Relaxed structures from a DFT study of interstitial H in amorphous In-Ga oxide (In:Ga = 1:5)

They can include metastable forms and reference structures, such as a clean host or a free molecule. Learned potentials proposed many of the starting structures, and made any amorphous part.

A periodic cell (Ga60HIn12O108, charge +1), relaxed in r2SCAN:
181
Lattice="13.0556 0 0 0 13.0556 0 0 0 13.0556" pbc="T T T"
O 11.607 5.086 0.259
Ga 11.33 7.056 0.288
O 11.351 9.173 0.275
O 9.328 11.756 0.265
O 9.53 6.508 0.444
Ga 0.347 4.671 0.587
In 2.001 7.621 0.738
Ga 4.501 9.268 0.704
O 0.124 2.793 0.783
O 5.853 3.333 0.94
O 4.61 0.622 0.965
O 2.115 5.464 0.959
Ga 4.193 2.4 1.077
Ga 5.56 5.131 1.134
O 9.14 3.728 1.318
O 7.082 6.1 1.298
O 8.532 9.259 1.256
O 3.804 10.902 1.264
O 6.563 12.02 1.374
O 12.569 11.169 1.637
Ga 1.636 10.995 1.734
O 10.187 0.677 1.751
Ga 8.707 5.455 1.771
O 3.805 8.083 1.918
O 1.154 9.17 2.014
Ga 12.265 9.297 1.992
O 11.679 7.451 2.139
Ga 4.852 12.208 2.068
In 8.497 12.158 2.214
O 0.049 0.63 2.316
O 3.071 3.042 2.329
Ga 0.098 2.492 2.647
Ga 2.69 4.858 2.638
O 4.542 5.501 2.617
Ga 11.587 12.604 2.553
O 0.484 4.434 2.69
In 9.369 2.308 2.859
Ga 7.962 9.068 2.97
O 10.254 11.378 3.14
Ga 4.848 7.238 3.167
O 2.049 11.875 3.272
O 9.35 5.871 3.436
O 6.48 8.059 3.358
O 11.412 2.759 3.522
O 8.122 0.76 3.569
Ga 10.621 7.227 3.591
O 7.611 10.758 3.615
O 1.518 6.809 3.665
O 7.64 3.707 3.767
O 9.524 8.675 3.899
O 12.225 9.414 3.918
O 4.774 11.843 3.866
Ga 0.902 0.158 4.007
O 1.318 1.988 4.106
Ga 0.299 5.583 4.147
O 4.781 2.064 4.311
Ga 3.054 2.643 4.405
In 1.099 8.667 4.419
O 2.789 4.528 4.501
Ga 10.582 10.125 4.466
O 12.175 12.765 4.469
H 6.204 8.752 4.565
Ga 6.226 11.092 4.734
Ga 6.145 3.123 4.775
Ga 8.572 4.9 4.825
O 11.78 6.458 4.803
O 4.148 7.207 4.911
Ga 3.192 11.552 4.892
O 2.812 9.7 5.053
Ga 11.638 3.411 5.21
O 5.893 9.385 5.348
Ga 7.973 0.547 5.356
O 9.847 3.783 5.568
O 0.106 4.352 5.57
O 5.505 4.683 5.603
O 1.93 12.739 5.594
Ga 3.803 5.539 5.735
Ga 4.21 8.787 5.871
O 7.393 2.213 6.043
O 6.906 12.25 5.979
Ga 11.232 12.741 6.029
O 9.653 0.692 6.127
O 10.572 11.009 6.086
O 7.997 5.835 6.249
O 0.371 8.22 6.422
O 10.29 8.438 6.439
O 2.682 2.67 6.492
Ga 11.801 7.368 6.481
O 4.253 11.548 6.531
O 11.537 2.37 6.734
Ga 9.638 2.442 6.859
Ga 1.371 3.926 6.869
O 2.315 5.474 7.001
Ga 6.351 5.49 7.132
O 5.111 1.307 7.327
Ga 1.302 12.386 7.254
O 12.626 12.998 7.267
Ga 5.666 12.611 7.368
O 4.634 6.33 7.464
In 9.033 7.07 7.72
O 4.432 9.029 7.669
Ga 10.322 10.003 7.666
O 11.104 6.289 7.775
Ga 3.412 1.721 7.882
Ga 6.88 2.142 7.868
O 1.835 10.754 7.85
Ga 12.611 1.689 8.044
O 6.163 3.86 8.139
O 6.962 6.853 8.343
In 0.77 9.014 8.347
Ga 3.681 10.657 8.258
O 7.262 0.374 8.391
O 8.78 2.63 8.449
O 0.615 3.184 8.422
O 1.946 0.627 8.465
Ga 3.082 6.194 8.543
O 9.002 9.058 8.598
O 11.805 9.45 8.647
Ga 5.571 7.978 8.721
O 10.092 11.764 8.672
O 2.293 7.771 8.936
O 5.029 11.81 8.915
O 11.495 1.192 9.357
O 9.251 5.775 9.449
Ga 8.57 12.621 9.379
O 4.013 2.34 9.552
Ga 5.012 3.918 9.578
Ga 11.186 5.849 9.591
O 0.128 5.797 9.666
O 3.482 4.903 9.803
O 6.352 9.269 9.846
Ga 11.287 12.443 10.006
Ga 8.171 9.525 10.121
O 3.388 10.171 10.112
In 10.025 2.466 10.194
Ga 0.193 3.911 10.197
O 11.372 4.051 10.188
O 4.527 7.412 10.176
Ga 1.276 0.466 10.273
Ga 5.871 11.012 10.318
O 7.715 11.337 10.348
O 0.081 12.141 10.327
Ga 7.914 5.245 10.53
Ga 11.653 9.056 10.471
Ga 2.926 8.416 10.645
O 0.481 8.812 10.583
O 9.562 0.388 10.757
O 6.386 4.117 10.781
O 0.519 2.017 10.96
O 11.341 7.269 10.96
O 2.863 0.148 11.14
Ga 0.414 6.928 11.124
Ga 4.034 1.538 11.23
O 11.071 10.697 11.17
O 7.208 6.7 11.358
O 5.814 1.25 11.562
O 8.814 3.908 11.593
O 2.262 6.907 11.587
Ga 5.453 7.085 11.693
O 8.936 8.994 11.665
O 0.907 4.509 11.813
In 2.941 4.881 11.921
In 3.237 11.277 11.948
O 5.332 11.585 11.956
O 10.72 2.304 12.331
In 7.07 2.802 12.35
O 3.555 2.875 12.415
O 11.741 0.083 12.516
Ga 12.541 1.741 12.498
O 3.111 9.112 12.496
In 12.625 11.272 12.472
O 4.685 5.765 12.696
Ga 9.815 0.459 12.812
Ga 10.237 3.996 12.871
O 5.873 8.502 12.852
Ga 6.286 13.022 12.873
O 0.114 7.077 12.989
In 7.878 7.744 13.047
Ga 9.732 10.05 12.952
O 1.511 11.5 13.025
O 7.954 1.033 13.052

A periodic cell (Ga60HIn12O108, charge +1), relaxed in HSE06:
181
Lattice="13.0556 0 0 0 13.0556 0 0 0 13.0556" pbc="T T T"
O 11.611 5.088 0.258
Ga 11.334 7.055 0.335
O 11.316 9.139 0.316
O 9.337 11.746 0.281
O 9.534 6.512 0.471
Ga 0.348 4.663 0.584
In 1.993 7.625 0.716
Ga 4.492 9.258 0.694
O 0.115 2.794 0.791
O 5.853 3.337 0.915
O 4.611 0.624 0.968
O 2.098 5.477 0.965
Ga 4.198 2.401 1.062
Ga 5.561 5.132 1.121
O 7.088 6.086 1.295
O 8.509 9.243 1.266
O 3.815 10.896 1.252
O 9.173 3.736 1.351
O 6.567 12.047 1.375
O 12.564 11.166 1.617
O 10.178 0.678 1.746
Ga 1.639 10.982 1.721
Ga 8.708 5.456 1.788
O 3.798 8.077 1.905
O 1.152 9.166 1.984
Ga 12.277 9.291 1.99
Ga 4.851 12.204 2.058
O 11.698 7.437 2.173
In 8.496 12.165 2.217
O 0.038 0.631 2.319
O 3.091 3.047 2.32
Ga 11.585 12.603 2.541
Ga 2.699 4.85 2.627
O 4.542 5.512 2.598
Ga 0.099 2.492 2.653
O 0.489 4.433 2.697
In 9.389 2.302 2.863
Ga 7.959 9.069 2.983
O 10.253 11.389 3.137
Ga 4.842 7.244 3.16
O 2.041 11.861 3.26
O 6.471 8.068 3.359
O 11.415 2.757 3.532
O 9.335 5.885 3.455
O 8.154 0.763 3.578
Ga 10.618 7.226 3.607
O 7.604 10.763 3.607
O 1.504 6.824 3.711
O 7.647 3.706 3.785
O 9.537 8.689 3.897
O 12.24 9.433 3.912
O 4.766 11.837 3.855
Ga 0.901 0.146 3.996
O 1.337 1.972 4.084
Ga 0.296 5.582 4.151
O 4.783 2.077 4.324
Ga 3.058 2.646 4.4
O 2.801 4.529 4.489
In 1.08 8.665 4.452
Ga 10.595 10.141 4.452
O 12.174 12.76 4.464
H 6.189 8.763 4.554
Ga 6.22 11.101 4.725
Ga 6.149 3.129 4.781
Ga 8.576 4.897 4.84
O 11.775 6.457 4.817
O 4.153 7.207 4.907
Ga 3.187 11.54 4.884
O 2.8 9.692 5.06
Ga 11.635 3.411 5.217
O 5.879 9.396 5.33
Ga 7.981 0.549 5.361
O 9.848 3.776 5.578
O 0.108 4.343 5.566
O 5.508 4.685 5.607
O 1.92 12.716 5.582
Ga 3.808 5.54 5.73
Ga 4.209 8.785 5.864
O 7.391 2.205 6.048
O 6.896 12.261 5.965
Ga 11.238 12.735 6.025
O 9.658 0.685 6.134
O 10.585 11.001 6.084
O 8.004 5.824 6.267
O 0.35 8.222 6.438
O 2.673 2.662 6.492
Ga 11.786 7.363 6.493
O 10.275 8.425 6.458
O 4.248 11.55 6.524
O 11.535 2.369 6.733
Ga 9.643 2.434 6.866
Ga 1.37 3.921 6.869
O 2.328 5.456 7.002
Ga 6.351 5.492 7.135
Ga 1.306 12.389 7.249
O 12.633 13.007 7.257
O 5.109 1.301 7.352
Ga 5.662 12.61 7.361
O 4.634 6.326 7.455
In 9.026 7.069 7.737
O 4.434 9.028 7.66
Ga 10.328 9.993 7.665
O 11.091 6.287 7.783
O 1.835 10.758 7.847
Ga 3.41 1.726 7.883
Ga 6.884 2.137 7.868
Ga 12.604 1.691 8.041
O 6.169 3.857 8.139
O 6.954 6.877 8.321
In 0.781 9.019 8.342
Ga 3.682 10.653 8.251
O 7.268 0.37 8.387
O 0.61 3.18 8.42
O 1.95 0.624 8.464
O 8.79 2.612 8.456
Ga 3.092 6.192 8.535
O 9.02 9.054 8.62
O 11.824 9.469 8.637
Ga 5.574 7.996 8.726
O 10.094 11.757 8.677
O 2.295 7.763 8.925
O 5.038 11.791 8.9
O 11.49 1.191 9.348
Ga 8.576 12.622 9.375
O 9.241 5.775 9.458
O 4.002 2.354 9.552
Ga 5.021 3.917 9.578
Ga 11.181 5.85 9.592
O 0.122 5.784 9.68
O 3.51 4.923 9.81
O 6.362 9.281 9.845
Ga 11.285 12.444 9.998
Ga 8.178 9.532 10.13
O 3.37 10.172 10.104
In 10.037 2.461 10.197
Ga 0.184 3.911 10.199
O 11.365 4.049 10.181
O 4.533 7.434 10.18
Ga 1.274 0.475 10.27
Ga 5.883 11.022 10.312
O 7.721 11.342 10.341
O 0.071 12.163 10.336
Ga 11.671 9.066 10.454
Ga 7.924 5.238 10.553
Ga 2.917 8.414 10.635
O 0.495 8.807 10.558
O 9.579 0.381 10.752
O 6.402 4.102 10.772
O 11.348 7.285 10.917
O 0.505 2.016 10.959
O 2.854 0.153 11.142
Ga 0.399 6.939 11.116
Ga 4.02 1.547 11.227
O 11.103 10.687 11.187
O 7.204 6.686 11.374
O 5.793 1.257 11.567
O 8.811 3.907 11.617
O 2.25 6.91 11.584
Ga 5.451 7.085 11.694
O 8.915 9.006 11.684
O 0.918 4.489 11.817
In 2.936 4.89 11.913
In 3.235 11.274 11.929
O 5.325 11.594 11.941
O 10.718 2.311 12.326
In 7.062 2.793 12.334
O 3.549 2.883 12.41
O 11.738 0.099 12.536
Ga 12.534 1.753 12.499
O 3.112 9.11 12.483
In 12.63 11.31 12.473
O 4.683 5.757 12.683
Ga 9.809 0.448 12.81
Ga 10.238 3.993 12.886
O 5.87 8.485 12.863
Ga 6.274 13.027 12.869
O 7.949 1.029 13.014
O 0.103 7.091 12.975
Ga 9.721 10.033 12.984
O 1.518 11.48 13.013
In 7.878 7.733 13.052

A periodic cell (Ga60In12O108), relaxed in r2SCAN:
180
Lattice="13.0556 0 0 0 13.0556 0 0 0 13.0556" pbc="T T T"
O 7.971 1.048 0.002
In 7.827 7.771 0.092
O 11.615 5.086 0.262
Ga 11.32 7.056 0.275
O 11.388 9.253 0.268
O 9.325 11.767 0.267
O 9.527 6.527 0.435
Ga 0.351 4.649 0.605
In 1.97 7.643 0.721
O 0.118 2.778 0.797
Ga 4.559 9.189 0.825
O 4.593 0.614 1.001
O 5.839 3.333 0.97
O 2.092 5.467 0.975
Ga 4.185 2.394 1.108
Ga 5.552 5.136 1.168
O 9.189 3.712 1.329
O 7.116 6.027 1.281
O 8.585 9.275 1.318
O 3.859 10.87 1.264
O 6.581 12.047 1.391
O 12.584 11.184 1.68
O 10.204 0.681 1.764
Ga 8.752 5.442 1.757
Ga 1.575 11 1.762
O 3.659 8.05 1.941
Ga 12.233 9.313 2.024
O 11.619 7.478 2.125
O 1.113 9.169 2.061
Ga 4.868 12.188 2.097
In 8.513 12.171 2.225
O 0.067 0.634 2.334
O 3.075 3.085 2.35
O 4.551 5.551 2.644
Ga 11.598 12.613 2.574
Ga 0.106 2.493 2.666
O 0.453 4.431 2.704
Ga 2.704 4.918 2.668
O 6.234 8.343 2.651
In 9.387 2.306 2.883
Ga 7.834 9.121 3.008
O 10.274 11.37 3.133
Ga 4.821 7.327 3.179
O 2.062 11.882 3.273
O 9.344 5.868 3.44
O 11.424 2.742 3.548
O 8.137 0.773 3.582
Ga 10.58 7.262 3.599
O 1.506 6.786 3.682
O 7.665 10.829 3.657
O 7.652 3.696 3.781
O 9.419 8.662 3.928
O 12.164 9.364 3.949
O 4.793 11.844 3.897
Ga 0.914 0.159 4.025
O 1.33 1.993 4.125
Ga 0.263 5.584 4.156
O 4.787 2.072 4.319
Ga 3.064 2.663 4.404
In 1.116 8.668 4.414
O 2.8 4.54 4.526
Ga 10.511 10.108 4.466
O 12.179 12.779 4.484
Ga 6.158 3.117 4.791
Ga 8.589 4.887 4.833
O 11.746 6.463 4.8
Ga 6.235 11.01 4.768
O 4.178 7.209 4.919
Ga 3.208 11.539 4.901
O 2.837 9.69 5.058
Ga 11.653 3.392 5.235
Ga 7.962 0.526 5.362
O 5.985 9.356 5.355
O 9.861 3.768 5.579
O 0.103 4.361 5.593
O 5.519 4.673 5.621
O 1.922 12.719 5.6
Ga 3.822 5.557 5.752
Ga 4.342 8.834 5.826
O 6.882 12.257 5.985
Ga 11.233 12.726 6.041
O 9.652 0.678 6.126
O 7.402 2.204 6.06
O 10.549 11.004 6.081
O 8.014 5.813 6.263
O 0.374 8.212 6.417
O 10.271 8.435 6.445
O 2.684 2.67 6.515
Ga 11.794 7.379 6.477
O 4.199 11.585 6.578
O 11.545 2.348 6.753
Ga 9.637 2.42 6.861
Ga 1.383 3.937 6.887
O 2.324 5.482 7.027
Ga 6.366 5.477 7.149
O 5.114 1.309 7.349
Ga 1.318 12.37 7.268
O 12.634 12.977 7.277
Ga 5.655 12.604 7.369
O 4.65 6.305 7.479
In 9.035 7.067 7.731
O 4.409 9.007 7.672
Ga 10.317 10.003 7.667
O 11.11 6.298 7.782
Ga 3.415 1.718 7.905
Ga 6.884 2.13 7.883
O 1.835 10.748 7.893
Ga 12.633 1.669 8.059
O 6.174 3.85 8.167
O 6.973 6.857 8.344
In 0.787 8.997 8.346
Ga 3.692 10.641 8.272
O 7.265 0.372 8.415
O 0.615 3.185 8.436
O 1.944 0.623 8.483
O 8.793 2.62 8.456
Ga 3.107 6.195 8.569
O 11.822 9.454 8.613
O 10.094 11.771 8.649
Ga 5.58 7.988 8.704
O 9.057 9.032 8.664
O 5.05 11.794 8.921
O 2.292 7.756 8.98
O 11.513 1.175 9.371
O 9.255 5.748 9.448
Ga 8.574 12.608 9.388
O 4.019 2.324 9.582
Ga 5.021 3.904 9.607
Ga 11.185 5.84 9.597
O 0.119 5.79 9.684
O 3.486 4.888 9.824
O 6.368 9.257 9.847
Ga 11.296 12.416 9.998
O 3.431 10.163 10.144
In 10.035 2.447 10.195
Ga 0.198 3.901 10.214
O 11.376 4.04 10.207
O 4.547 7.382 10.163
Ga 8.182 9.502 10.165
Ga 1.297 0.428 10.302
Ga 5.881 10.998 10.327
O 0.088 12.12 10.338
Ga 11.628 9.058 10.433
O 7.731 11.319 10.355
Ga 7.935 5.25 10.568
O 0.453 8.822 10.577
Ga 2.975 8.41 10.675
O 9.573 0.376 10.761
O 6.394 4.127 10.809
O 0.54 1.99 10.977
O 11.32 7.276 10.95
Ga 0.412 6.954 11.112
O 11.055 10.703 11.12
O 2.877 0.111 11.181
Ga 4.026 1.523 11.267
O 7.243 6.704 11.397
O 5.811 1.273 11.602
O 8.83 3.896 11.61
O 2.253 6.904 11.59
Ga 5.477 7.062 11.684
O 8.916 8.987 11.725
O 0.913 4.486 11.829
In 2.942 4.881 11.947
In 3.286 11.233 12.03
O 5.367 11.611 11.955
O 10.744 2.279 12.329
In 7.071 2.818 12.384
O 3.539 2.866 12.444
O 11.761 0.05 12.549
Ga 12.564 1.705 12.512
O 3.159 9.08 12.525
In 12.606 11.213 12.473
O 4.691 5.763 12.711
Ga 9.83 0.455 12.816
O 5.857 8.508 12.801
Ga 10.267 3.969 12.868
Ga 6.3 13.029 12.889
O 0.093 7.11 12.972
Ga 9.706 10.044 13.009
O 1.501 11.43 13.032

A periodic cell (Ga60In12O108), relaxed in HSE06:
180
Lattice="13.0556 0 0 0 13.0556 0 0 0 13.0556" pbc="T T T"
Ga 9.691 10.018 0.012
In 7.816 7.758 0.126
O 11.617 5.097 0.256
Ga 11.336 7.073 0.344
O 11.36 9.216 0.317
O 9.333 11.754 0.288
O 9.546 6.57 0.508
Ga 0.346 4.644 0.609
In 1.977 7.632 0.732
Ga 4.491 9.22 0.745
O 0.099 2.779 0.802
O 5.816 3.31 0.938
O 4.574 0.61 0.986
O 2.081 5.479 0.988
Ga 4.167 2.386 1.081
Ga 5.54 5.113 1.133
O 7.147 5.903 1.12
O 8.553 9.271 1.348
O 3.828 10.885 1.255
O 9.245 3.719 1.377
O 6.565 12.069 1.389
Ga 1.624 10.992 1.734
O 12.586 11.183 1.658
O 10.195 0.677 1.754
Ga 8.75 5.438 1.776
O 3.729 8.067 1.934
O 1.142 9.173 2.019
Ga 12.274 9.313 2.029
Ga 4.85 12.195 2.084
O 11.673 7.472 2.181
In 8.5 12.153 2.228
O 0.052 0.637 2.335
O 3.076 3.072 2.337
O 4.553 5.54 2.608
Ga 11.594 12.611 2.559
Ga 0.099 2.493 2.672
O 0.441 4.43 2.704
Ga 2.727 4.894 2.65
O 6.474 8.003 2.778
In 9.407 2.288 2.886
Ga 7.875 9.078 3.068
O 10.271 11.385 3.138
Ga 4.871 7.299 3.177
O 2.057 11.876 3.26
O 9.318 5.888 3.458
O 8.165 0.761 3.586
O 11.422 2.732 3.564
Ga 10.587 7.246 3.615
O 7.633 10.805 3.63
O 1.487 6.811 3.71
O 7.65 3.695 3.794
O 9.494 8.687 3.947
O 12.229 9.422 3.948
O 4.776 11.851 3.881
Ga 0.909 0.148 4.01
O 1.339 1.978 4.106
Ga 0.268 5.584 4.154
O 4.781 2.084 4.33
Ga 3.059 2.66 4.401
O 2.807 4.539 4.505
In 1.11 8.665 4.462
Ga 10.571 10.137 4.458
O 12.176 12.771 4.477
Ga 6.155 3.123 4.793
Ga 8.577 4.89 4.845
O 11.748 6.457 4.819
Ga 6.22 11.03 4.753
O 4.17 7.201 4.903
Ga 3.199 11.534 4.895
O 2.823 9.688 5.072
Ga 11.641 3.402 5.24
O 5.941 9.369 5.288
Ga 7.971 0.528 5.365
O 9.85 3.766 5.578
O 0.105 4.349 5.582
O 5.519 4.675 5.621
O 1.909 12.701 5.587
Ga 3.822 5.554 5.741
Ga 4.333 8.819 5.814
O 6.876 12.264 5.971
Ga 11.24 12.725 6.038
O 9.658 0.676 6.132
O 7.401 2.196 6.062
O 10.577 10.995 6.091
O 8.018 5.803 6.286
O 0.351 8.202 6.439
O 2.676 2.667 6.512
Ga 11.777 7.363 6.498
O 10.258 8.418 6.491
O 4.198 11.594 6.569
O 11.529 2.367 6.758
Ga 9.63 2.422 6.862
Ga 1.375 3.929 6.885
O 2.328 5.464 7.017
Ga 6.361 5.485 7.148
Ga 1.319 12.383 7.262
O 12.641 13.005 7.265
O 5.117 1.306 7.369
Ga 5.654 12.605 7.363
O 4.643 6.298 7.463
O 4.425 9.013 7.656
Ga 10.322 9.993 7.68
O 11.095 6.278 7.791
In 9.025 7.067 7.76
Ga 3.417 1.729 7.9
Ga 6.888 2.128 7.883
O 1.833 10.754 7.874
Ga 12.608 1.684 8.057
O 6.182 3.852 8.165
O 6.957 6.886 8.32
In 0.796 9.006 8.338
Ga 3.69 10.639 8.253
O 7.271 0.367 8.41
O 0.608 3.18 8.434
O 1.959 0.623 8.477
O 8.797 2.606 8.462
Ga 3.109 6.191 8.547
O 11.842 9.477 8.612
Ga 5.581 8.013 8.72
O 9.07 9.034 8.7
O 10.096 11.764 8.667
O 5.055 11.776 8.907
O 2.295 7.75 8.952
O 11.501 1.178 9.368
Ga 8.579 12.61 9.388
O 9.244 5.761 9.474
O 4.014 2.352 9.572
Ga 5.035 3.919 9.605
Ga 11.181 5.845 9.602
O 0.117 5.777 9.703
O 3.513 4.915 9.824
O 6.374 9.277 9.856
Ga 11.297 12.42 10.005
O 3.389 10.164 10.119
In 10.038 2.448 10.2
Ga 0.184 3.904 10.22
O 11.365 4.04 10.198
O 4.545 7.42 10.176
Ga 8.187 9.507 10.193
Ga 1.285 0.453 10.284
Ga 5.895 11.018 10.322
O 0.084 12.149 10.336
Ga 11.661 9.072 10.423
O 7.735 11.328 10.36
Ga 7.943 5.264 10.612
O 0.483 8.813 10.552
Ga 2.94 8.407 10.652
O 9.578 0.379 10.76
O 6.408 4.128 10.807
O 11.34 7.297 10.91
O 0.519 2.001 10.973
Ga 0.394 6.959 11.117
O 11.099 10.697 11.14
O 2.863 0.139 11.162
Ga 4.014 1.545 11.249
O 7.238 6.735 11.392
O 5.789 1.278 11.598
O 8.824 3.908 11.648
O 2.241 6.908 11.593
Ga 5.473 7.072 11.69
O 0.916 4.475 11.839
O 8.887 9.002 11.766
In 2.929 4.894 11.926
O 5.335 11.613 11.942
In 3.249 11.255 11.962
O 10.735 2.288 12.322
In 7.06 2.813 12.371
O 3.52 2.877 12.428
O 11.747 0.068 12.546
Ga 12.548 1.718 12.509
O 3.116 9.098 12.5
In 12.602 11.251 12.493
O 4.674 5.759 12.688
Ga 9.813 0.444 12.816
O 5.845 8.495 12.842
Ga 10.272 3.966 12.89
Ga 6.272 13.037 12.884
O 7.956 1.042 13.024
O 0.092 7.126 12.974
O 1.502 11.447 13.013

A periodic cell (Ga60HIn12O108, charge +1), relaxed in r2SCAN:
181
Lattice="13.0556 0 0 0 13.0556 0 0 0 13.0556" pbc="T T T"
In 7.848 7.734 0.021
Ga 11.304 6.998 0.193
O 11.375 9.355 0.201
O 9.184 11.789 0.204
O 11.632 5.059 0.261
O 9.51 6.451 0.365
Ga 0.371 4.643 0.609
In 1.96 7.693 0.696
O 0.19 2.763 0.789
Ga 4.688 9.131 0.926
O 5.778 3.296 1.012
O 2.089 5.487 0.98
O 4 0.604 1.143
Ga 4.061 2.39 1.119
Ga 5.548 5.118 1.212
O 4.036 10.841 1.225
O 9.167 3.7 1.316
O 7.104 6.04 1.33
O 8.554 9.25 1.27
O 6.533 12.459 1.383
O 10.173 0.678 1.736
O 12.514 11.194 1.689
Ga 8.749 5.437 1.76
Ga 1.392 11.055 1.777
O 11.515 7.504 2.034
O 3.595 8.053 1.952
Ga 12.162 9.309 1.971
Ga 4.804 12.311 2.04
O 1.042 9.185 2.063
In 8.469 12.251 2.208
O 0.046 0.621 2.337
O 3.147 3.178 2.494
O 6.086 8.474 2.521
Ga 0.102 2.484 2.633
Ga 11.56 12.616 2.57
O 0.434 4.433 2.704
Ga 2.69 5.032 2.709
O 4.556 5.592 2.677
In 9.414 2.317 2.873
Ga 7.745 9.167 2.934
O 10.205 11.392 3.101
Ga 4.768 7.371 3.197
O 1.988 11.854 3.286
O 9.391 5.846 3.432
O 11.435 2.732 3.501
O 7.553 10.888 3.532
O 8.17 0.823 3.62
O 1.496 6.788 3.624
Ga 10.55 7.323 3.571
O 7.686 3.725 3.796
O 9.303 8.67 3.891
O 12.051 9.308 3.904
O 4.754 11.958 3.864
Ga 0.876 0.156 4.039
O 1.254 2.009 4.141
Ga 0.223 5.62 4.122
In 1.079 8.684 4.354
Ga 10.419 10.108 4.409
Ga 2.917 2.779 4.455
O 12.148 12.758 4.481
O 2.779 4.636 4.582
O 4.714 2.12 4.666
Ga 6.179 11.084 4.722
Ga 6.231 3.234 4.843
O 11.733 6.516 4.759
Ga 8.716 4.859 4.855
O 4.176 7.256 4.947
Ga 3.184 11.54 4.85
O 2.795 9.698 5.022
Ga 11.766 3.337 5.18
O 5.969 9.386 5.219
Ga 7.996 0.57 5.396
H 4.735 1.655 5.59
O 9.973 3.706 5.597
O 0.097 4.439 5.595
O 5.511 4.744 5.608
O 1.927 12.737 5.614
Ga 3.798 5.636 5.816
Ga 4.339 8.919 5.797
O 10.447 10.989 6.023
O 6.881 12.297 5.965
Ga 11.219 12.669 6.05
O 7.322 2.213 6.055
O 9.677 0.693 6.18
O 8.077 5.725 6.287
O 0.364 8.251 6.381
O 10.232 8.413 6.406
O 2.563 2.751 6.529
Ga 11.788 7.404 6.451
O 4.238 11.469 6.488
O 11.774 2.244 6.673
Ga 9.919 2.389 6.923
Ga 1.319 4.069 6.957
O 4.818 1.222 7.052
Ga 6.391 5.481 7.137
O 2.297 5.586 7.091
Ga 1.278 12.289 7.245
Ga 5.605 12.649 7.304
O 12.588 12.818 7.303
O 4.661 6.276 7.521
O 4.435 8.988 7.645
Ga 10.281 9.99 7.613
In 9.059 7.053 7.728
O 11.144 6.327 7.787
Ga 3.282 1.731 7.89
Ga 7.14 2.262 7.915
O 1.874 10.745 7.966
Ga 12.832 1.586 8.066
O 6.175 3.819 8.13
Ga 3.731 10.623 8.24
O 7.001 6.857 8.29
In 0.775 8.983 8.343
O 7.193 0.499 8.417
O 1.719 0.699 8.448
O 8.949 2.665 8.429
O 0.61 3.253 8.482
Ga 3.131 6.231 8.649
O 11.806 9.467 8.553
O 10.022 11.78 8.553
Ga 5.596 7.955 8.673
O 9.095 9.014 8.682
O 5.036 11.848 8.853
O 2.325 7.824 9.03
O 11.549 1.173 9.271
Ga 8.525 12.629 9.332
O 9.266 5.709 9.419
O 4.042 2.223 9.545
Ga 5.009 3.832 9.582
Ga 11.188 5.854 9.605
O 0.117 5.836 9.701
O 3.486 4.833 9.822
O 6.383 9.227 9.79
Ga 11.263 12.393 9.88
O 4.569 7.326 10.14
Ga 8.17 9.562 10.128
In 10.126 2.418 10.228
Ga 0.203 3.936 10.23
O 11.387 4.063 10.246
O 3.661 10.181 10.177
Ga 1.263 0.372 10.348
Ga 5.745 10.912 10.263
O 7.638 11.358 10.272
O 0.042 12.085 10.322
Ga 11.544 9.056 10.372
Ga 7.966 5.189 10.549
O 0.378 8.865 10.559
O 9.625 0.346 10.676
Ga 3.077 8.443 10.713
O 6.414 4.051 10.752
O 0.542 1.949 10.998
O 11.264 7.285 10.964
O 10.981 10.718 11.023
O 2.884 0.034 11.13
Ga 0.435 7.02 11.097
Ga 3.974 1.49 11.296
O 7.25 6.627 11.369
O 8.838 3.851 11.602
O 2.272 6.924 11.579
O 5.735 1.272 11.73
Ga 5.491 6.991 11.671
O 8.881 9.015 11.69
O 0.924 4.483 11.835
In 2.941 4.893 11.949
O 5.466 11.586 11.93
In 3.365 11.242 12.184
O 10.79 2.266 12.342
In 7.024 2.831 12.411
O 3.482 2.868 12.436
In 12.588 11.154 12.372
Ga 12.597 1.666 12.542
O 3.202 9.084 12.534
O 11.778 0.012 12.597
O 4.717 5.702 12.714
Ga 6.562 12.925 12.662
Ga 9.882 0.436 12.781
O 8.063 1.067 12.833
O 5.867 8.446 12.756
Ga 10.264 3.961 12.859
O 0.081 7.152 12.945
Ga 9.659 10.073 12.981
O 1.475 11.383 13.033
